Relaxed surfaces of DyCrO3 (Pnma)

Miller indices refer to the conventional cell with roughly a = 5.5 Å, b = 7.5 Å, c = 5.2 Å. A slab's termination, or an adsorbate's site, needn't be the most stable one. Unless it was free, the lattice is the bulk crystal's, which may come from another functional.

A (100) slab with H added as an adsorbate (8 Cr, 8 Dy, 1 H and 24 O atoms, net moment 1 μB), relaxed in r2SCAN+U with the first 12 atoms held:
41
Lattice="5.2335 0 0 0 7.5373 0 0 0 25.8279" pbc="T T F"
O 1.769 3.92 6.639
O 1.77 7.39 6.638
Dy 2.49 1.886 7.297
O 4.74 5.655 7.268
O 0.363 1.886 7.638
Cr 0.122 3.864 7.58
Cr 0.122 7.445 7.58
Dy 2.587 5.655 7.758
O 3.651 0.407 8.629
O 3.65 3.365 8.629
O 0.952 4.165 9.247
O 0.955 7.139 9.244
Dy 5.049 1.886 9.89
O 3.15 5.657 10.042
Cr 2.597 3.788 10.256
Cr 2.597 7.521 10.269
O 2.024 1.883 10.38
Dy 0.044 5.654 10.705
O 4.176 0.424 11.411
O 4.179 3.362 11.378
O 1.555 4.159 11.93
O 1.556 7.123 11.955
Dy 2.667 1.913 12.606
O 4.621 5.66 12.905
Cr 5.212 0.021 13.096
Cr 5.185 3.745 13.077
O 0.568 1.883 13.348
Dy 2.427 5.604 13.406
O 3.566 0.479 14.137
O 3.589 3.314 14.084
O 0.964 4.19 14.728
O 1.019 7.106 14.734
Dy 5.014 1.97 15.542
O 3.045 5.698 15.603
Cr 2.712 0.015 15.742
Cr 2.571 3.82 15.919
Dy 5.118 5.618 16.128
O 2.013 1.849 16.368
O 4.309 0.183 16.738
O 4.328 3.641 16.785
H 2.223 1.864 17.312

A (100) slab with H added as an adsorbate (8 Cr, 8 Dy, 1 H and 24 O atoms, net moment 1 μB), relaxed in r2SCAN+U with the first 12 atoms held:
41
Lattice="5.2335 0 0 0 7.5373 0 0 0 25.8279" pbc="T T F"
O 1.769 3.92 6.639
O 1.77 7.39 6.638
Dy 2.49 1.886 7.297
O 4.74 5.655 7.268
O 0.363 1.886 7.638
Cr 0.122 3.864 7.58
Cr 0.122 7.445 7.58
Dy 2.587 5.655 7.758
O 3.651 0.407 8.629
O 3.65 3.365 8.629
O 0.952 4.165 9.247
O 0.955 7.139 9.244
Dy 5.049 1.887 9.904
O 3.144 5.658 10.045
Cr 2.598 3.783 10.262
Cr 2.594 7.53 10.264
O 2.022 1.887 10.413
Dy 0.038 5.655 10.689
O 4.162 0.42 11.414
O 4.174 3.358 11.394
O 1.555 4.189 11.913
O 1.541 7.132 11.923
Dy 2.672 1.886 12.668
O 4.636 5.656 12.898
Cr 5.209 0.012 13.086
Cr 5.216 3.759 13.072
O 0.538 1.883 13.329
Dy 2.439 5.653 13.333
O 3.563 0.37 14.133
O 3.606 3.36 14.091
O 1.08 4.277 14.651
O 1.072 7.058 14.678
Dy 5.102 1.897 15.597
Cr 2.638 0.093 15.812
Cr 2.703 3.828 15.76
O 2.024 1.835 16.058
Dy 0.024 5.64 16.131
O 4.31 0.047 16.67
O 4.4 3.71 16.687
O 2.117 5.737 16.924
H 2.501 5.728 17.805

A (100) slab with H added as an adsorbate (8 Cr, 8 Dy, 1 H and 24 O atoms, net moment 1 μB), relaxed in r2SCAN+U with the first 12 atoms held:
41
Lattice="5.2335 0 0 0 7.5373 0 0 0 25.8279" pbc="T T F"
O 1.769 3.92 6.639
O 1.77 7.39 6.638
Dy 2.49 1.886 7.297
O 4.74 5.655 7.268
O 0.363 1.886 7.638
Cr 0.122 3.864 7.58
Cr 0.122 7.445 7.58
Dy 2.587 5.655 7.758
O 3.651 0.407 8.629
O 3.65 3.365 8.629
O 0.952 4.165 9.247
O 0.955 7.139 9.244
Dy 5.054 1.89 9.892
O 3.155 5.653 10.037
Cr 2.597 3.791 10.274
Cr 2.598 7.52 10.253
O 2.029 1.888 10.398
Dy 0.048 5.657 10.702
O 4.185 0.399 11.356
O 4.175 3.355 11.405
O 1.569 7.14 11.93
O 1.563 4.207 11.968
Dy 2.673 1.86 12.632
O 4.621 5.646 12.924
Cr 5.182 0.022 13.029
Cr 5.205 3.754 13.073
O 0.539 1.888 13.26
Dy 2.437 5.736 13.459
O 3.585 0.388 14.046
O 3.598 3.314 14.168
O 0.97 4.186 14.746
O 0.946 7.164 14.717
Dy 5.092 1.74 15.478
Cr 2.571 3.656 15.712
O 2.946 5.602 15.704
Cr 2.536 0.037 15.984
Dy 5.055 5.795 16.037
O 1.96 1.94 16.147
O 4.343 0.157 16.794
O 4.307 3.535 16.845
H 4.15 3.196 17.732

A (100) slab with H added as an adsorbate (8 Cr, 8 Dy, 1 H and 24 O atoms, net moment 1 μB), relaxed in r2SCAN+U with the first 12 atoms held:
41
Lattice="5.2335 0 0 0 7.5373 0 0 0 25.8279" pbc="T T F"
O 1.769 3.92 6.639
O 1.77 7.39 6.638
Dy 2.49 1.886 7.297
O 4.74 5.655 7.268
O 0.363 1.886 7.638
Cr 0.122 3.864 7.58
Cr 0.122 7.445 7.58
Dy 2.587 5.655 7.758
O 3.651 0.407 8.629
O 3.65 3.365 8.629
O 0.952 4.165 9.247
O 0.955 7.139 9.244
Dy 5.056 1.887 9.89
O 3.152 5.657 10.038
Cr 2.599 3.791 10.261
Cr 2.596 7.521 10.266
O 2.031 1.886 10.396
Dy 0.047 5.645 10.701
O 4.175 0.418 11.388
O 4.185 3.372 11.374
O 1.555 7.106 11.945
O 1.574 4.175 11.95
Dy 2.676 1.917 12.632
O 4.625 5.659 12.927
Cr 5.202 0.018 13.039
Cr 5.184 3.752 13.063
O 0.539 1.883 13.255
Dy 2.436 5.629 13.452
O 3.562 0.405 14.096
O 3.611 3.337 14.107
O 0.931 4.189 14.746
O 0.988 7.161 14.708
Dy 5.131 1.884 15.462
O 2.965 5.697 15.694
Cr 2.679 0.136 15.755
Cr 2.499 3.753 15.92
Dy 5.076 5.754 16.008
O 1.995 1.863 16.124
O 4.341 0.22 16.704
O 4.326 3.607 16.918
H 4.236 3.284 17.82

A (100) slab (8 Cr, 8 Dy and 24 O atoms), relaxed in r2SCAN+U with the first 12 atoms held:
40
Lattice="5.2335 0 0 0 7.5373 0 0 0 25.8279" pbc="T T F"
O 1.769 3.92 6.639
O 1.77 7.39 6.638
Dy 2.49 1.886 7.297
O 4.74 5.655 7.268
O 0.363 1.886 7.638
Cr 0.122 3.864 7.58
Cr 0.122 7.445 7.58
Dy 2.587 5.655 7.758
O 3.651 0.407 8.629
O 3.65 3.365 8.629
O 0.952 4.165 9.247
O 0.955 7.139 9.244
Dy 5.052 1.886 9.894
O 3.15 5.654 10.043
Cr 2.598 3.789 10.262
Cr 2.599 7.52 10.261
O 2.031 1.885 10.395
Dy 0.045 5.654 10.704
O 4.179 0.409 11.388
O 4.178 3.363 11.389
O 1.562 4.177 11.938
O 1.561 7.132 11.938
Dy 2.661 1.885 12.622
O 4.648 5.654 12.931
Cr 5.215 0.02 13.065
Cr 5.215 3.751 13.065
O 0.532 1.886 13.284
Dy 2.436 5.655 13.432
O 3.568 0.396 14.08
O 3.57 3.373 14.082
O 1.034 4.176 14.698
O 1.033 7.134 14.697
Dy 5.203 1.886 15.567
Cr 2.738 0.095 15.747
Cr 2.738 3.677 15.746
O 2.978 5.655 15.688
Dy 5.107 5.655 16.03
O 2.124 1.886 16.058
O 4.386 0.152 16.689
O 4.386 3.621 16.689
